Relaxed structures from a DFT study of these cases:
- HfCl4 adsorbed on 4H-SiC(0001), with one H on each top Si atom
- the reaction Si-H* + HfCl4 → Si-Cl* + HfHCl3 on 4H-SiC(0001), with one H on each top Si atom
- the reaction Si-H* + HfCl4 → Si-HfCl3* + HCl on 4H-SiC(0001), with one H on each top Si atom

They can include metastable forms and reference structures, such as a clean host or a free molecule. Learned potentials proposed many of the starting structures, and made any amorphous part.

A slab (C48Cl3H23HfSi48), relaxed in r2SCAN+rVV10 with the first 36 atoms held:
123
Lattice="10.6518 0 0 -5.3259 9.2248 0 0 0 30" pbc="T T F"
H 0 0 6
H 5.326 0 6
H 2.663 1.537 6
H 7.989 1.537 6
H 0 3.075 6
H 5.326 3.075 6
H -2.663 4.612 6
H 2.663 4.612 6
H 0 6.15 6
H 5.326 6.15 6
H -2.663 7.687 6
H 2.663 7.687 6
C 0 0 7.098
C 5.326 0 7.098
C 2.663 1.537 7.098
C 7.989 1.537 7.098
C 0 3.075 7.098
C 5.326 3.075 7.098
C -2.663 4.612 7.098
C 2.663 4.612 7.098
C 0 6.15 7.098
C 5.326 6.15 7.098
C -2.663 7.687 7.098
C 2.663 7.687 7.098
Si 3.551 0 7.729
Si 8.876 0 7.729
Si 0.888 1.537 7.729
Si 6.214 1.537 7.729
Si -1.775 3.075 7.729
Si 3.551 3.075 7.729
Si 0.888 4.612 7.729
Si 6.214 4.612 7.729
Si -1.775 6.15 7.729
Si 3.551 6.15 7.729
Si -4.438 7.687 7.729
Si 0.888 7.687 7.729
C 8.877 0 9.617
C 0.887 1.537 9.617
C 6.213 1.538 9.616
C -1.776 3.076 9.617
C 3.551 3.075 9.617
C 0.889 4.612 9.616
C 6.213 4.613 9.617
C -1.775 6.15 9.618
C 3.551 6.15 9.617
C -4.438 7.687 9.617
C 0.889 7.687 9.617
C -1.775 9.224 9.617
Si 5.326 0 10.243
Si 2.663 1.537 10.244
Si 7.989 1.538 10.245
Si 0 3.075 10.244
Si 5.326 3.076 10.247
Si -2.664 4.613 10.247
Si 2.664 4.613 10.247
Si 0.001 6.15 10.245
Si 5.326 6.15 10.247
Si -2.664 7.686 10.247
Si 2.664 7.687 10.247
Si -5.326 9.224 10.247
C 5.326 0 12.125
C 2.663 1.536 12.127
C 7.989 1.538 12.128
C 0 3.075 12.125
C 5.326 3.076 12.131
C -2.664 4.614 12.132
C 2.665 4.613 12.131
C 0.001 6.15 12.127
C 5.326 6.15 12.129
C -2.664 7.686 12.132
C 2.665 7.686 12.131
C 5.326 9.223 12.131
Si 1.775 -0.001 12.764
Si 7.101 0.001 12.76
Si -0.888 1.538 12.76
Si 4.438 1.536 12.759
Si 1.775 3.074 12.759
Si 7.101 3.075 12.764
Si -0.887 4.612 12.76
Si 4.442 4.618 12.771
Si 1.776 6.15 12.763
Si 7.094 6.15 12.773
Si -0.887 7.687 12.76
Si 4.442 7.681 12.771
C -0.89 1.541 14.65
C 4.435 1.533 14.65
C 7.1 0.004 14.65
C 1.773 3.07 14.65
C 7.1 3.077 14.659
C -0.883 4.613 14.65
C 4.44 4.615 14.663
C 1.778 6.15 14.66
C 7.097 6.15 14.666
C -0.882 7.687 14.65
C 4.44 7.684 14.664
C -3.552 9.222 14.66
Si 5.326 0 15.268
Si 10.645 0.003 15.261
Si 2.662 1.536 15.271
Si 7.988 1.539 15.271
Si 0 3.075 15.268
Si 5.319 3.072 15.26
Si -2.657 4.617 15.262
Si 2.665 4.605 15.26
Si 0.002 6.15 15.271
Si -2.657 7.683 15.262
Si 2.665 7.694 15.261
Si 5.324 6.15 15.386
H 5.327 0 16.759
H 10.624 0.015 16.75
H 2.664 1.539 16.762
H 7.991 1.535 16.762
H -0.001 3.075 16.759
H 5.298 3.059 16.75
H -2.635 4.626 16.752
H 2.667 4.582 16.751
H -0.002 6.15 16.762
H -2.634 7.673 16.752
H 2.667 7.717 16.751
Hf 5.308 6.147 18.255
Cl 6.373 4.309 19.12
Cl 3.185 6.15 19.129
Cl -4.276 7.983 19.119
